Relaxed crystal structures

MgPd5Sb (P4/mmm), relaxed in r2SCAN:
{"group": "P4/mmm", "cell": {"a": 4.017, "c": 7.308}, "sites": [["Mg", "1a", 0, 0, 0], ["Pd", "1c", 0.5, 0.5, 0], ["Pd", "4i", 0, 0.5, 0.2659], ["Sb", "1d", 0.5, 0.5, 0.5]]}

Mg8CrPd40Sb7 (I4/mmm), relaxed in r2SCAN:
{"group": "I4/mmm", "cell": {"a": 11.376, "c": 14.507}, "sites": [["Mg", "16n", 0, 0.2493, 0.2493], ["Cr", "2a", 0, 0, 0], ["Pd", "4d", 0, 0.5, 0.25], ["Pd", "4e", 0, 0, 0.2488], ["Pd", "8f", 0.25, 0.25, 0.25], ["Pd", "16m", 0.1231, 0.1231, 0.1146], ["Pd", "16m", 0.125, 0.125, 0.3828], ["Pd", "32o", 0.125, 0.3747, 0.1173], ["Sb", "2b", 0, 0, 0.5], ["Sb", "4c", 0, 0.5, 0], ["Sb", "8h", 0.2494, 0.2494, 0]]}

Mg8IrPd40Sb7 (I4/mmm), relaxed in r2SCAN:
{"group": "I4/mmm", "cell": {"a": 11.407, "c": 14.452}, "sites": [["Mg", "16n", 0, 0.2491, 0.2472], ["Ir", "2a", 0, 0, 0], ["Pd", "4d", 0, 0.5, 0.25], ["Pd", "4e", 0, 0, 0.2444], ["Pd", "8f", 0.25, 0.25, 0.25], ["Pd", "16m", 0.1236, 0.1236, 0.3797], ["Pd", "16m", 0.1258, 0.1258, 0.1116], ["Pd", "32o", 0.1244, 0.3741, 0.3825], ["Sb", "2b", 0, 0, 0.5], ["Sb", "4c", 0, 0.5, 0], ["Sb", "8h", 0.2548, 0.2548, 0]]}

Mg8Pd40Sb7P (I4/mmm), relaxed in r2SCAN:
{"group": "I4/mmm", "cell": {"a": 11.361, "c": 14.442}, "sites": [["Mg", "16n", 0, 0.2473, 0.2545], ["Pd", "4d", 0, 0.5, 0.25], ["Pd", "4e", 0, 0, 0.2552], ["Pd", "8f", 0.25, 0.25, 0.25], ["Pd", "16m", 0.1211, 0.1211, 0.3956], ["Pd", "16m", 0.1237, 0.1237, 0.1203], ["Pd", "32o", 0.125, 0.3742, 0.1174], ["Sb", "2a", 0, 0, 0], ["Sb", "4c", 0, 0.5, 0], ["Sb", "8h", 0.2457, 0.2457, 0], ["P", "2b", 0, 0, 0.5]]}

Mg8CoPd40Sb7 (I4/mmm), relaxed in r2SCAN:
{"group": "I4/mmm", "cell": {"a": 11.372, "c": 14.487}, "sites": [["Mg", "16n", 0, 0.2488, 0.249], ["Co", "2a", 0, 0, 0], ["Pd", "4d", 0, 0.5, 0.25], ["Pd", "4e", 0, 0, 0.25], ["Pd", "8f", 0.25, 0.25, 0.25], ["Pd", "16m", 0.1221, 0.1221, 0.1142], ["Pd", "16m", 0.1253, 0.1253, 0.3834], ["Pd", "32o", 0.1251, 0.3747, 0.1174], ["Sb", "2b", 0, 0, 0.5], ["Sb", "4c", 0, 0.5, 0], ["Sb", "8h", 0.2482, 0.2482, 0]]}

Mg8NbPd40Sb7 (I4/mmm), relaxed in r2SCAN:
{"group": "I4/mmm", "cell": {"a": 11.401, "c": 14.493}, "sites": [["Mg", "16n", 0, 0.2503, 0.2476], ["Nb", "2a", 0, 0, 0], ["Pd", "4d", 0, 0.5, 0.25], ["Pd", "4e", 0, 0, 0.2426], ["Pd", "8f", 0.25, 0.25, 0.25], ["Pd", "16m", 0.1231, 0.1231, 0.3784], ["Pd", "16m", 0.1253, 0.1253, 0.1094], ["Pd", "32o", 0.1249, 0.3745, 0.3828], ["Sb", "2b", 0, 0, 0.5], ["Sb", "4c", 0, 0.5, 0], ["Sb", "8h", 0.2572, 0.2572, 0]]}

Mg8CrPd40Sb7 (I4/mmm), no spin, relaxed in r2SCAN:
{"group": "I4/mmm", "cell": {"a": 11.396, "c": 14.394}, "sites": [["Mg", "16n", 0, 0.2484, 0.245], ["Cr", "2a", 0, 0, 0], ["Pd", "4d", 0, 0.5, 0.25], ["Pd", "4e", 0, 0, 0.2398], ["Pd", "8f", 0.25, 0.25, 0.25], ["Pd", "16m", 0.1235, 0.1235, 0.1032], ["Pd", "16m", 0.1226, 0.1226, 0.3772], ["Pd", "32o", 0.1262, 0.3754, 0.1174], ["Sb", "2b", 0, 0, 0.5], ["Sb", "4c", 0, 0.5, 0], ["Sb", "8h", 0.2585, 0.2585, 0]]}

Mg8HfPd40Sb7 (I4/mmm), relaxed in r2SCAN:
{"group": "I4/mmm", "cell": {"a": 11.382, "c": 14.584}, "sites": [["Mg", "16n", 0, 0.2509, 0.2505], ["Hf", "2a", 0, 0, 0], ["Pd", "4d", 0, 0.5, 0.25], ["Pd", "4e", 0, 0, 0.2485], ["Pd", "8f", 0.25, 0.25, 0.25], ["Pd", "16m", 0.1248, 0.1248, 0.1165], ["Pd", "16m", 0.1247, 0.1247, 0.3821], ["Pd", "32o", 0.1247, 0.3746, 0.1171], ["Sb", "2b", 0, 0, 0.5], ["Sb", "4c", 0, 0.5, 0], ["Sb", "8h", 0.251, 0.251, 0]]}

Mg8Pd40BiSb7 (I4/mmm), relaxed in r2SCAN:
{"group": "I4/mmm", "cell": {"a": 11.378, "c": 14.64}, "sites": [["Mg", "16n", 0, 0.251, 0.2521], ["Pd", "4d", 0, 0.5, 0.25], ["Pd", "4e", 0, 0, 0.2531], ["Pd", "8f", 0.25, 0.25, 0.25], ["Pd", "16m", 0.1258, 0.1258, 0.1225], ["Pd", "16m", 0.1258, 0.1258, 0.3846], ["Pd", "32o", 0.1245, 0.3747, 0.117], ["Bi", "2a", 0, 0, 0], ["Sb", "2b", 0, 0, 0.5], ["Sb", "4c", 0, 0.5, 0], ["Sb", "8h", 0.2471, 0.2471, 0]]}
